Relaxed point defects in KTl2In3Te2Se4 (I4/mcm)

Each is one defect in a periodic cell, named by the atoms that it adds and removes. Nearby atoms may have rearranged, and its site needn't be the most stable one. Unless it was free, the lattice is the bulk crystal's, which may come from another functional.

Tl in place of one Se atom (In12K4Se15Te8Tl9, charge +3), loosely relaxed in r2SCAN+rVV10:
48
Lattice="-8.2217 -8.2217 0 8.2217 -8.2217 0 4.1109 -4.1109 10.5261" pbc="T T T"
Te -2.62 -9.838 0.014
Te 1.429 -2.646 0.036
Te 5.527 -9.789 0.141
Te 2.533 -6.775 0.062
Te -1.559 -5.713 0.107
In 4.967 -7.273 1.267
Tl 4.186 -12.693 1.844
In -4.109 -8.249 1.795
Tl 0.199 -16.54 1.909
In 0.036 -12.341 1.896
Tl -4.262 -12.128 1.908
Tl -0.192 -8.21 1.855
In -0.027 -4.148 1.933
Tl 3.038 -9.605 2.391
Se -1.384 -10.891 3.523
Se -5.511 -9.616 3.543
Se -2.682 -6.815 3.48
Se 1.443 -13.704 3.618
Se 6.742 -10.93 3.579
Se 5.735 -6.553 3.609
Se 1.371 -5.538 3.657
In -4.082 -8.18 5.213
K 0.127 -16.531 5.318
In -0.087 -12.367 5.264
In 8.123 -12.356 5.318
K 4.114 -12.278 5.32
K -4.243 -12.16 5.322
K -0.004 -8.196 5.319
In 4.778 -7.516 5.753
Se 2.667 -14.995 6.876
Se -1.516 -13.814 6.929
Se 6.698 -13.827 6.969
Se 1.305 -11.002 7.006
Se -2.727 -9.627 6.951
Se 2.668 -6.822 7.022
Se 9.506 -11.009 7.101
Se 5.507 -9.594 7.063
In 4.067 -16.386 8.527
In -0.046 -12.46 8.712
In 8.072 -12.511 8.71
Tl 3.959 -12.445 8.708
Tl -0.119 -8.396 8.708
Tl 3.992 -4.244 8.738
Tl 8.099 -8.422 8.77
In 3.971 -8.303 8.791
Te 2.734 -17.948 10.525
Te 5.558 -14.989 10.471
Te -1.555 -10.881 10.487

Tl in place of one Se atom (In12K4Se15Te8Tl9, charge -1), relaxed in r2SCAN+rVV10:
48
Lattice="-8.2217 -8.2217 0 8.2217 -8.2217 0 4.1109 -4.1109 10.5261" pbc="T T T"
Te -2.547 -9.688 0.021
Te 5.522 -9.668 0.122
Te 1.484 -2.516 0.062
Tl 0.135 -8.18 1.722
Tl 4.13 -12.615 1.753
In 0.025 -12.413 1.805
In -4.198 -8.295 1.812
Tl 4.166 -4.17 1.828
Tl 7.933 -8.143 1.851
In 0.005 -4.075 1.862
In 3.71 -8.036 2.002
Tl 2.412 -10.315 3.421
Se -1.273 -10.894 3.522
Se -2.729 -6.888 3.494
Se 5.516 -6.723 3.539
Se 1.338 -13.904 3.553
Se 6.741 -10.966 3.573
Se -5.538 -9.698 3.557
Se 1.38 -5.505 3.594
In 4.017 -8.45 5.172
In -4.123 -8.294 5.237
K 4.225 -12.531 5.333
K -4.054 -12.368 5.285
In 0.018 -12.406 5.254
In 8.222 -12.292 5.298
K 8.144 -8.246 5.251
K -0.093 -8.113 5.306
Se 2.709 -15.051 6.89
Se 1.448 -10.928 6.897
Se -1.381 -13.705 7.023
Se 6.863 -13.697 7.041
Se 9.657 -10.899 6.963
Se -2.673 -9.627 6.958
Se 2.74 -6.758 6.968
Se 5.628 -9.571 7.099
In 4.124 -16.424 8.637
Tl 0.03 -16.329 8.655
In 0.074 -12.274 8.679
Tl 4.243 -12.168 8.697
In 4.163 -8.124 8.666
Tl 0.234 -8.025 8.704
Tl 3.974 -4.21 8.735
In 8.271 -12.253 8.754
Te 6.688 -10.588 10.336
Te 2.574 -17.929 10.47
Te 5.635 -14.958 10.501
Te -1.519 -10.822 10.487
Te 2.637 -9.702 10.518

Tl in place of one Se atom (In12K4Se15Te8Tl9, charge +2, atomic moments summing to 0.6 μB), loosely relaxed in r2SCAN+rVV10:
48
Lattice="-8.2217 -8.2217 0 8.2217 -8.2217 0 4.1109 -4.1109 10.5261" pbc="T T T"
Te -1.38 -13.802 0.001
Te 1.497 -10.875 0.003
Te -2.604 -9.79 0.043
Te -1.528 -5.636 0.046
Te 1.486 -2.625 0.046
Te 5.573 -9.75 0.149
Te 2.596 -6.725 0.055
In 5.027 -7.281 1.343
Tl 4.16 -12.554 1.815
In -4.173 -8.254 1.815
Tl -0.358 -8.18 1.811
Tl 0.196 -16.54 1.913
In 0.054 -12.362 1.919
Tl -4.21 -12.136 1.932
In 0.002 -4.152 1.903
Tl 2.702 -9.226 2.47
Se -2.73 -6.849 3.509
Se 1.44 -13.742 3.642
Se 6.784 -10.957 3.575
Se -1.366 -10.931 3.565
Se -5.542 -9.67 3.559
Se 1.371 -5.574 3.637
Se 5.583 -6.719 3.76
In -4.115 -8.259 5.238
In -0.038 -12.376 5.325
K 4.138 -12.354 5.296
In 8.164 -12.367 5.317
In 4.064 -8.31 5.277
K 8.191 -8.275 5.327
K -0.079 -8.205 5.303
K 4.058 -4.137 5.351
Se 2.678 -15.023 6.889
Se -1.414 -13.771 7.042
Se 6.738 -13.805 7.007
Se 1.407 -10.932 6.982
Se -2.721 -9.652 6.975
Se 2.66 -6.844 6.995
Se 9.56 -10.998 7.061
Se 5.523 -9.64 7.065
In 4.149 -16.331 8.56
In 8.149 -12.46 8.72
In 0.026 -12.365 8.701
Tl 4.092 -12.318 8.699
Tl 0.033 -8.287 8.675
Tl 8.183 -8.316 8.738
In 4.08 -8.217 8.704
Tl 4.065 -4.19 8.748
Te -1.52 -10.828 10.497

Tl in place of one Se atom (In12K4Se15Te8Tl9, charge -2, atomic moments summing to 0.4 μB), loosely relaxed in r2SCAN+rVV10:
48
Lattice="-8.2217 -8.2217 0 8.2217 -8.2217 0 4.1109 -4.1109 10.5261" pbc="T T T"
Te 1.528 -2.529 0.015
Te -2.566 -9.713 0.052
In 0.01 -12.34 1.839
In -4.176 -8.225 1.819
Tl 0.249 -8.227 1.827
Tl 4.172 -4.202 1.828
In 0.019 -4.077 1.808
Tl 4.115 -12.347 1.869
Tl 7.974 -8.108 1.851
In 3.85 -8.246 1.961
Se -1.499 -10.984 3.524
Se 6.778 -10.956 3.531
Tl 2.274 -10.16 3.51
Se -5.538 -9.656 3.544
Se -2.743 -6.831 3.532
Se 5.545 -6.763 3.52
Se 1.307 -13.856 3.573
Se 1.37 -5.514 3.556
In 4.036 -8.468 5.123
In -0.059 -12.362 5.247
In -4.121 -8.272 5.243
In 8.205 -12.317 5.261
K -0.095 -8.177 5.315
K 8.157 -8.231 5.25
K 4.121 -4.191 5.263
K 4.167 -12.436 5.386
Se 2.709 -15.044 6.912
Se 1.381 -10.957 6.944
Se 9.652 -10.91 6.912
Se 2.773 -6.772 6.931
Se -1.403 -13.737 7.014
Se 6.858 -13.709 7.014
Se -2.7 -9.63 6.966
Se 5.642 -9.587 7.055
In 4.179 -8.141 8.63
Tl -0.007 -16.394 8.674
In 4.13 -16.407 8.656
In 0.038 -12.335 8.705
In 8.292 -12.276 8.709
Tl 0.251 -8.079 8.73
Tl 4.043 -4.195 8.703
Tl 4.237 -12.154 8.801
Te 6.74 -10.666 10.372
Te 2.604 -17.93 10.486
Te 5.648 -14.938 10.514
Te 9.758 -13.799 10.514
Te -1.511 -10.794 10.483
Te 2.63 -9.676 10.462

Tl in place of one Te atom (In12K4Se16Te7Tl9, charge +1), relaxed in r2SCAN+rVV10:
48
Lattice="-8.2217 -8.2217 0 8.2217 -8.2217 0 4.1109 -4.1109 10.5261" pbc="T T T"
Te -2.509 -9.734 0.022
Te 5.524 -9.75 0.042
Te 1.55 -2.572 0.007
Tl -0.014 -16.376 1.804
Tl -3.961 -12.356 1.799
In -4.127 -8.213 1.769
In 0.073 -4.091 1.833
Tl 4.194 -12.407 1.887
In 4.042 -8.228 1.898
Tl -0.08 -8.093 1.893
In 0.234 -12.272 2.111
Se -5.535 -9.679 3.416
Se 6.781 -10.963 3.488
Se -2.706 -6.824 3.477
Se -1.456 -10.99 3.641
Se 2.662 -9.672 3.593
Se 5.471 -6.856 3.589
Se 1.368 -5.575 3.562
Se 1.428 -13.833 3.818
In -4.15 -8.289 5.124
K 4.038 -4.177 5.241
In -0.058 -4.147 5.238
K 4.135 -12.325 5.268
K -0.059 -8.255 5.269
In 4.064 -8.273 5.298
K 8.116 -8.307 5.252
In -0.084 -12.372 5.387
Se 2.628 -15.002 6.715
Se 9.594 -10.941 6.921
Se -2.755 -9.67 6.859
Se 6.788 -13.766 6.96
Se 1.398 -10.907 7.008
Se 5.506 -9.64 7.036
Se 2.675 -6.816 6.983
Se -1.441 -13.76 7.12
In 4.152 -16.254 8.404
In 8.226 -12.359 8.634
Tl 4.049 -12.199 8.642
Tl 0.17 -8.297 8.64
Tl 0.11 -16.455 8.702
In 0.04 -12.337 8.735
Tl -4.127 -12.18 8.682
In 4.149 -8.14 8.697
Te 2.884 -17.691 10.524
Tl 5.651 -14.932 10.5
Te 6.695 -10.885 10.49
Te -1.52 -10.758 10.482
Te 2.62 -9.709 10.52

Tl in place of one Te atom (In12K4Se16Te7Tl9, charge +3), loosely relaxed in r2SCAN+rVV10:
48
Lattice="-8.2217 -8.2217 0 8.2217 -8.2217 0 4.1109 -4.1109 10.5261" pbc="T T T"
Te 5.564 -9.77 0.014
Te -2.5 -9.742 0.023
Tl 1.008 -10.826 1.408
In -4.104 -8.158 1.736
Tl 4.144 -12.414 1.757
Tl 8.346 -8.431 1.772
In 4.084 -8.19 1.777
Tl -0.123 -7.781 1.798
In -0.015 -4.033 1.82
Tl 3.896 -3.999 1.792
In -0.886 -13.327 2.451
Se -2.667 -6.686 3.405
Se -1.351 -10.961 3.482
Se 6.817 -10.834 3.502
Se -5.441 -9.557 3.498
Se 5.469 -6.754 3.504
Se 1.415 -5.434 3.522
Se 1.405 -13.712 3.558
Se 2.805 -9.572 3.586
In -3.984 -8.113 5.13
K 0.078 -16.382 5.23
K -4.076 -12.262 5.237
K 4.233 -12.265 5.226
In 8.253 -12.211 5.22
K 0.092 -8.11 5.199
In 0.137 -12.199 5.323
In 4.186 -8.231 5.35
Se 2.753 -15.004 6.864
Se 6.893 -13.661 6.912
Se -2.628 -9.588 6.863
Se -1.296 -13.665 6.952
Se 1.533 -10.829 7.006
Se 9.718 -10.836 6.983
Se 5.591 -9.624 7.03
Se 2.764 -6.777 6.952
In 3.593 -16.998 8.225
Tl 4.127 -12.338 8.646
In 8.29 -12.312 8.643
Tl 0.048 -8.205 8.602
Tl 4.233 -4.256 8.646
Tl -0.07 -16.318 8.662
In 0.119 -12.302 8.691
In 4.136 -8.204 8.68
Te 2.483 -18.095 10.441
Te -1.521 -10.763 10.413
Te 6.687 -10.841 10.451
Te 2.58 -9.677 10.504
Te 5.657 -6.676 10.496

Tl in place of one Te atom (In12K4Se16Te7Tl9, charge -1), relaxed in r2SCAN+rVV10:
48
Lattice="-8.2217 -8.2217 0 8.2217 -8.2217 0 4.1109 -4.1109 10.5261" pbc="T T T"
Te -1.48 -13.885 0
Tl 1.789 -10.238 0.004
Te 5.477 -9.766 0.038
Te -2.512 -9.717 0.03
Te 1.49 -2.544 0.014
In 0.366 -12.265 1.727
Tl -0.1 -16.296 1.841
Tl -3.877 -12.335 1.811
In 4.05 -8.125 1.849
Tl -0.015 -8.025 1.846
In -0.01 -4.046 1.835
Tl 3.903 -12.433 1.879
In -4.13 -8.267 1.853
Se -1.392 -11.004 3.466
Se 6.694 -10.963 3.518
Se -5.526 -9.695 3.527
Se 2.646 -9.608 3.538
Se -2.741 -6.861 3.566
Se 5.469 -6.847 3.632
Se 1.311 -5.54 3.556
Se 1.403 -13.9 3.679
In -0.072 -12.4 5.204
In 8.1 -12.357 5.24
K -0.124 -8.314 5.239
K 4.086 -4.143 5.238
K 4.029 -12.435 5.281
In -4.156 -8.312 5.298
In 4.031 -8.275 5.293
K 8.175 -8.271 5.282
Se 2.687 -15.082 6.927
Se 1.364 -10.947 6.923
Se 9.584 -10.947 6.881
Se -2.718 -9.748 6.931
Se -1.423 -13.774 6.996
Se 6.766 -13.718 7.016
Se 5.466 -9.632 7.034
Se 2.629 -6.828 6.966
Tl -0.028 -8.368 8.644
Tl 0.322 -16.451 8.679
In 0.039 -12.405 8.654
In 8.22 -12.271 8.68
Tl -4.186 -12.177 8.682
Tl 4.124 -12.141 8.674
In 4.105 -8.127 8.701
In 4.393 -16.247 8.772
Te -1.503 -10.871 10.481
Te 6.751 -10.646 10.484
Te 2.553 -9.678 10.521

Tl in place of one In atom (In11K4Se16Te8Tl9, charge -2), relaxed in r2SCAN+rVV10:
48
Lattice="-8.2217 -8.2217 0 8.2217 -8.2217 0 4.1109 -4.1109 10.5261" pbc="T T T"
Te -2.598 -9.733 0.034
Te 5.628 -9.733 0.017
Tl -0.033 -16.263 1.844
Tl -3.899 -12.353 1.827
Tl 0.115 -12.38 1.821
Tl 0.001 -8.446 1.826
In 4.062 -8.225 1.814
In 0.023 -4.136 1.794
Tl 3.852 -12.329 1.853
In -4.139 -8.214 1.866
Se 6.786 -10.926 3.439
Se 5.503 -6.837 3.53
Se 1.411 -5.545 3.512
Se -5.513 -9.641 3.569
Se 2.708 -9.635 3.58
Se -2.715 -6.832 3.566
Se -1.536 -10.818 3.777
Se 1.562 -13.923 3.933
In -0.014 -12.337 5.219
In -0.02 -4.098 5.161
K -4.106 -12.32 5.269
K 4.13 -12.346 5.289
In -4.096 -8.259 5.306
K -0.034 -8.228 5.281
In 4.134 -8.229 5.265
K 8.214 -8.241 5.283
Se 9.621 -10.921 6.838
Se 6.864 -13.682 6.916
Se 2.722 -6.804 6.93
Se 2.723 -15.057 6.994
Se -1.416 -13.731 6.998
Se 1.394 -10.914 6.963
Se 5.533 -9.61 6.994
Se -2.717 -9.611 7.081
In 8.295 -12.291 8.647
Tl 0.085 -16.454 8.681
Tl 4.165 -12.364 8.669
Tl -4.131 -12.269 8.688
In 0.027 -12.337 8.657
Tl -0.026 -8.17 8.702
In 4.099 -8.2 8.69
In 4.084 -16.407 8.804
Te 5.803 -14.709 10.239
Te 2.429 -18.123 10.301
Te -1.511 -10.815 10.495
Te 6.718 -10.794 10.478
Te 2.604 -9.751 10.512
Te 5.62 -6.688 10.518

In in place of one Se atom (In13K4Se15Te8Tl8, charge +1), relaxed in r2SCAN+rVV10:
48
Lattice="-8.2217 -8.2217 0 8.2217 -8.2217 0 4.1109 -4.1109 10.5261" pbc="T T T"
Te -1.511 -13.827 0.018
Te -5.617 -6.657 0.013
Te -2.576 -9.707 0.087
Te -1.5 -5.61 0.072
Te 1.503 -2.521 0.094
In 4.127 -7.973 1.544
Tl 4.252 -12.467 1.763
In 0.023 -12.342 1.826
Tl -0.057 -8.153 1.755
Tl 4.047 -4.074 1.81
In -4.203 -8.243 1.86
Tl 8.121 -8.21 1.851
In 0.028 -4.101 1.898
In 2.638 -9.846 3.132
Se -1.301 -10.859 3.541
Se -2.73 -6.842 3.516
Se 1.46 -13.63 3.613
Se 6.76 -10.934 3.554
Se -5.549 -9.661 3.583
Se 1.39 -5.56 3.598
Se 5.26 -7.09 3.669
K 4.141 -4.222 5.246
K 4.204 -12.471 5.334
In 0.022 -12.269 5.326
In 8.211 -12.316 5.257
In -4.113 -8.271 5.262
K 8.15 -8.202 5.262
K -0.126 -8.123 5.313
In 3.902 -8.649 5.448
Se 2.724 -15.036 6.933
Se 9.67 -10.896 6.897
Se -1.364 -13.684 7.022
Se 6.835 -13.729 6.987
Se 1.445 -10.872 7.019
Se -2.68 -9.631 6.988
Se 2.7 -6.843 6.997
Se 5.588 -9.656 7.232
In 8.305 -12.308 8.611
In 4.128 -16.425 8.672
Tl 0.131 -16.332 8.66
Tl -4.087 -12.264 8.669
In 0.054 -12.283 8.732
Tl 4.132 -12.348 8.7
Tl 0.081 -8.153 8.68
In 4.118 -8.123 8.762
Te 6.685 -10.675 10.261
Te 5.646 -14.917 10.512
Te 9.801 -13.802 10.478

In in place of one Se atom (In13K4Se15Te8Tl8, charge +3), loosely relaxed in r2SCAN+rVV10:
48
Lattice="-8.2217 -8.2217 0 8.2217 -8.2217 0 4.1109 -4.1109 10.5261" pbc="T T T"
Te -1.408 -13.848 0.01
Te -2.622 -9.835 0.023
Te 1.432 -2.654 0.042
Te 2.543 -6.804 0.093
Te -1.564 -5.71 0.122
Te 5.515 -9.786 0.153
In 4.968 -7.304 1.342
In -4.111 -8.229 1.793
Tl 0.219 -16.534 1.892
Tl 4.195 -12.622 1.886
In 0.029 -12.369 1.904
Tl -4.264 -12.132 1.901
Tl -0.23 -8.232 1.874
In -0.019 -4.154 1.944
In 2.886 -9.522 2.143
Se -1.38 -10.903 3.528
Se -5.507 -9.615 3.533
Se -2.678 -6.805 3.483
Se 1.446 -13.725 3.619
Se 6.748 -10.931 3.582
Se 5.761 -6.535 3.641
Se 1.378 -5.54 3.667
In -4.083 -8.176 5.203
K 0.131 -16.542 5.292
In -0.07 -12.372 5.266
In 8.13 -12.35 5.321
K -4.231 -12.165 5.316
K 4.09 -12.221 5.317
K 0.011 -8.193 5.323
In 4.79 -7.522 5.769
Se 2.658 -14.998 6.866
Se -1.497 -13.825 6.936
Se -2.731 -9.629 6.937
Se 6.702 -13.807 6.982
Se 1.314 -11.004 7.011
Se 2.682 -6.82 7.036
Se 9.523 -10.995 7.098
Se 5.519 -9.602 7.082
In 4.019 -16.436 8.509
In -0.039 -12.458 8.715
Tl 3.977 -12.456 8.716
In 8.097 -12.492 8.708
Tl -0.103 -8.401 8.718
Tl 4.01 -4.25 8.74
Tl 8.11 -8.401 8.755
In 3.973 -8.315 8.803
Te 5.544 -15.044 10.456
Te -1.551 -10.876 10.478

In in place of one Se atom (In13K4Se15Te8Tl8, charge -1), relaxed in r2SCAN+rVV10:
48
Lattice="-8.2217 -8.2217 0 8.2217 -8.2217 0 4.1109 -4.1109 10.5261" pbc="T T T"
Te -2.557 -9.694 0.01
Te 5.509 -9.668 0.12
Te 1.476 -2.529 0.059
Tl 0.117 -8.206 1.738
Tl 4.03 -12.586 1.783
Tl -4.08 -12.355 1.82
In 0.015 -12.407 1.801
In -4.207 -8.283 1.796
Tl 7.936 -8.154 1.84
In -0.022 -4.092 1.852
In 3.713 -7.993 1.959
In 2.537 -10.221 3.373
Se 1.316 -13.921 3.531
Se -1.292 -10.897 3.514
Se -5.543 -9.7 3.538
Se -2.74 -6.893 3.487
Se 5.492 -6.739 3.542
Se 6.73 -10.976 3.565
Se 1.36 -5.517 3.585
In 0.035 -12.393 5.233
In 3.992 -8.432 5.181
In -4.125 -8.308 5.224
K 8.128 -8.261 5.242
K 4.203 -12.545 5.328
In 8.205 -12.304 5.292
K -0.097 -8.135 5.323
K 4.152 -4.161 5.282
Se 2.698 -15.068 6.877
Se 1.452 -10.926 6.888
Se -1.373 -13.702 6.996
Se 6.851 -13.714 7.033
Se 9.648 -10.911 6.952
Se -2.69 -9.644 6.954
Se 2.736 -6.766 6.976
Se 5.602 -9.583 7.076
In 4.115 -16.43 8.631
Tl 0.031 -16.325 8.64
In 0.069 -12.275 8.662
In 8.263 -12.268 8.738
Tl 4.218 -12.173 8.689
In 4.155 -8.147 8.673
Tl 0.22 -8.047 8.731
Tl 3.98 -4.209 8.728
Te 6.677 -10.59 10.31
Te 2.562 -17.929 10.468
Te 5.619 -14.956 10.497
Te -1.545 -10.838 10.464
Te 2.619 -9.721 10.508

In in place of one Se atom (In13K4Se15Te8Tl8, charge -3), loosely relaxed in r2SCAN+rVV10:
48
Lattice="-8.2217 -8.2217 0 8.2217 -8.2217 0 4.1109 -4.1109 10.5261" pbc="T T T"
Te -2.604 -9.724 0.051
In 0.03 -12.277 1.85
In -4.201 -8.212 1.819
Tl 8.014 -8.089 1.82
Tl 4.146 -4.204 1.812
In 0.022 -4.056 1.779
Tl 0.316 -8.265 1.881
In 3.908 -8.317 1.92
Tl 4.119 -12.274 1.961
In 2.31 -10.097 3.441
Se 1.286 -13.869 3.548
Se -1.565 -10.992 3.522
Se 6.751 -10.947 3.532
Se -5.557 -9.664 3.543
Se -2.779 -6.826 3.547
Se 5.538 -6.812 3.513
Se 1.348 -5.548 3.545
In 3.995 -8.502 5.097
In -0.056 -12.337 5.206
In 8.179 -12.336 5.236
In -4.138 -8.28 5.244
K 8.154 -8.246 5.234
K 4.08 -4.233 5.231
K -0.113 -8.184 5.342
K 4.131 -12.416 5.449
Se 2.687 -15.062 6.917
Se 1.363 -10.965 6.935
Se 9.645 -10.92 6.879
Se 2.764 -6.807 6.9
Se -1.401 -13.732 6.965
Se 6.834 -13.713 7.008
Se -2.722 -9.646 6.965
Se 5.632 -9.614 6.992
In 4.161 -8.189 8.615
In 4.123 -16.409 8.657
In 0.023 -12.351 8.689
In 8.283 -12.271 8.676
Tl 8.142 -8.172 8.663
Tl 4.082 -4.215 8.672
Tl 0.239 -8.098 8.75
Tl 4.172 -12.116 8.931
Te 6.748 -10.677 10.379
Te 2.619 -17.917 10.505
Te 5.674 -14.952 10.496
Te 9.79 -13.784 10.458
Te -1.516 -10.791 10.459
Te 2.535 -9.62 10.459
Te 5.664 -6.64 10.47

In in place of one Se atom (In13K4Se15Te8Tl8, charge +2, atomic moments summing to 0.6 μB), relaxed in r2SCAN+rVV10:
48
Lattice="-8.2217 -8.2217 0 8.2217 -8.2217 0 4.1109 -4.1109 10.5261" pbc="T T T"
Te -1.507 -13.887 0.039
Te 1.46 -10.799 0.018
Te -5.635 -6.675 0.008
Te -1.456 -5.671 0.046
Te 1.488 -2.563 0.024
Te -2.593 -9.738 0.054
Te 5.61 -9.749 0.054
In 4.643 -7.589 1.502
Tl 4.408 -12.621 1.731
In -0.178 -12.244 1.829
In -4.167 -8.24 1.837
Tl -0.077 -8.155 1.815
Tl -4.238 -12.169 1.87
Tl 8.31 -8.314 1.85
In 0.056 -4.129 1.882
In 2.595 -10.36 2.949
Se 6.806 -10.942 3.54
Se -2.711 -6.833 3.513
Se 1.531 -13.221 3.59
Se -1.515 -10.82 3.555
Se -5.554 -9.613 3.582
Se 1.411 -5.547 3.615
Se 5.476 -6.858 3.765
K -0.003 -16.405 5.301
In 8.214 -12.325 5.282
In -0.114 -12.147 5.345
In 3.976 -8.48 5.265
In -4.098 -8.235 5.267
K -0.083 -8.118 5.294
K 4.063 -4.161 5.299
K 4.272 -12.433 5.372
Se 2.715 -15.017 6.943
Se 6.819 -13.771 6.989
Se -1.381 -13.695 6.994
Se 9.62 -10.93 6.994
Se 1.395 -10.822 7.02
Se -2.696 -9.633 6.996
Se 2.671 -6.88 6.957
Se 5.55 -9.645 7.067
In 4.091 -16.444 8.649
Tl 4.107 -12.392 8.704
In 8.218 -12.373 8.668
In 0.029 -12.314 8.717
Tl 8.239 -8.265 8.715
Tl -0.007 -8.237 8.668
In 4.105 -8.198 8.684
Tl 4.094 -4.146 8.686
Te 6.687 -10.783 10.46

In in place of one Se atom (In13K4Se15Te8Tl8, charge -2, atomic moments summing to 0.4 μB), loosely relaxed in r2SCAN+rVV10:
48
Lattice="-8.2217 -8.2217 0 8.2217 -8.2217 0 4.1109 -4.1109 10.5261" pbc="T T T"
Te -2.586 -9.71 0.034
In 0.002 -12.331 1.842
In -4.191 -8.232 1.809
Tl 0.227 -8.244 1.827
Tl 8 -8.097 1.83
Tl 4.158 -4.167 1.817
In 0.009 -4.07 1.807
Tl 4.069 -12.377 1.885
In 3.868 -8.223 1.931
Se -1.513 -10.981 3.519
Se 6.756 -10.958 3.526
In 2.325 -10.11 3.451
Se -5.553 -9.667 3.53
Se -2.764 -6.842 3.529
Se 5.543 -6.781 3.521
Se 1.36 -5.524 3.549
Se 1.3 -13.868 3.555
In 4.028 -8.485 5.124
In -0.043 -12.351 5.227
In -4.141 -8.288 5.237
K 8.146 -8.245 5.244
In 8.195 -12.319 5.25
K -0.12 -8.168 5.334
K 4.11 -4.213 5.255
K 4.153 -12.447 5.393
Se 2.696 -15.057 6.908
Se 1.388 -10.948 6.919
Se 9.649 -10.914 6.9
Se 2.751 -6.798 6.916
Se -1.396 -13.735 6.992
Se 6.842 -13.711 7.004
Se -2.712 -9.648 6.954
Se 5.623 -9.616 7.052
In 4.158 -8.164 8.625
Tl -0.008 -16.377 8.661
In 4.126 -16.423 8.65
In 0.029 -12.32 8.683
In 8.277 -12.272 8.693
Tl 0.227 -8.088 8.735
Tl 4.028 -4.204 8.696
Tl 4.214 -12.16 8.809
Te 6.735 -10.663 10.365
Te 2.59 -17.924 10.491
Te 5.641 -14.949 10.513
Te 9.741 -13.797 10.506
Te -1.53 -10.808 10.469
Te 2.612 -9.672 10.476
Te 5.615 -6.648 10.519

In in place of one Te atom (In13K4Se16Te7Tl8, charge +1), relaxed in r2SCAN+rVV10:
48
Lattice="-8.2217 -8.2217 0 8.2217 -8.2217 0 4.1109 -4.1109 10.5261" pbc="T T T"
Te -2.514 -9.734 0.006
Te 5.57 -9.743 0.032
Tl 0.01 -16.324 1.803
Tl -3.93 -12.388 1.791
Tl 4.179 -12.398 1.847
In -4.127 -8.225 1.77
In 0.086 -4.09 1.822
In 4.071 -8.263 1.903
Tl -0.142 -8.08 1.923
In 0.267 -12.169 2.062
Se -5.525 -9.686 3.425
Se 6.786 -10.961 3.469
Se -2.721 -6.816 3.476
Se -1.476 -10.983 3.627
Se 2.673 -9.679 3.601
Se 5.472 -6.852 3.584
Se 1.376 -5.578 3.552
Se 1.42 -13.794 3.752
In -4.154 -8.283 5.14
K 4.14 -12.334 5.235
K 8.125 -8.299 5.239
K 4.042 -4.168 5.243
In -0.055 -4.146 5.216
K -0.053 -8.256 5.277
In 4.067 -8.267 5.302
In -0.094 -12.383 5.354
Se 2.628 -14.997 6.728
Se 6.794 -13.772 6.935
Se 9.591 -10.941 6.911
Se -2.741 -9.624 6.891
Se 1.372 -10.902 6.982
Se 5.509 -9.64 7.03
Se 2.676 -6.812 6.982
Se -1.437 -13.774 7.098
In 4.209 -16.167 8.44
In 8.249 -12.391 8.613
Tl 3.97 -12.179 8.584
Tl 0.123 -16.487 8.701
In 0.03 -12.34 8.714
Tl -4.122 -12.142 8.676
Tl 0.135 -8.283 8.656
In 4.153 -8.135 8.692
Te 2.914 -17.664 10.515
In 5.557 -14.7 10.507
Te 6.645 -11.016 10.485
Te -1.51 -10.772 10.478
Te 2.621 -9.707 10.513
Te 5.679 -6.692 10.524

In in place of one Te atom (In13K4Se16Te7Tl8, charge +3), loosely relaxed in r2SCAN+rVV10:
48
Lattice="-8.2217 -8.2217 0 8.2217 -8.2217 0 4.1109 -4.1109 10.5261" pbc="T T T"
Te -2.609 -9.769 0.043
Te 5.557 -9.787 0.023
Te -1.561 -5.619 0
Te 1.504 -2.641 0.008
Tl 8.278 -8.451 1.834
In -4.169 -8.184 1.802
In -0.023 -4.161 1.848
Tl 3.97 -12.414 1.858
Tl -0.155 -8.223 1.858
In 4.129 -8.191 1.857
Tl 3.872 -4.041 1.864
In -0.742 -13.101 2.378
Se 6.799 -10.922 3.507
Se -2.69 -6.764 3.455
Se 5.561 -6.745 3.505
Se 1.384 -13.79 3.649
Se -1.413 -10.936 3.594
Se -5.495 -9.601 3.559
Se 2.767 -9.59 3.57
Se 1.418 -5.519 3.559
In -4.037 -8.165 5.199
In 0.09 -3.99 5.211
K 0.007 -16.403 5.267
K -4.043 -12.301 5.283
K 4.261 -12.295 5.287
In 0.094 -12.24 5.345
In 4.16 -8.239 5.306
K 0.084 -8.123 5.251
Se 2.752 -14.985 6.924
Se 9.771 -10.796 6.867
Se -1.35 -13.698 6.985
Se 6.976 -13.682 7.008
Se 5.539 -9.646 7.027
Se -2.615 -9.537 6.961
Se 2.755 -6.789 6.954
Se 1.448 -10.843 7.068
In 3.924 -16.618 8.511
In 8.522 -12.211 8.597
Tl -0.073 -16.344 8.681
Tl -3.986 -12.455 8.686
In -0.016 -12.32 8.744
Tl 3.753 -12.182 8.67
Tl 0.106 -8.335 8.66
In 4.091 -8.229 8.685
In 6.098 -14.143 9.774
Te 2.556 -18.001 10.427
Te 6.661 -11.025 10.414
Te -1.59 -10.77 10.492
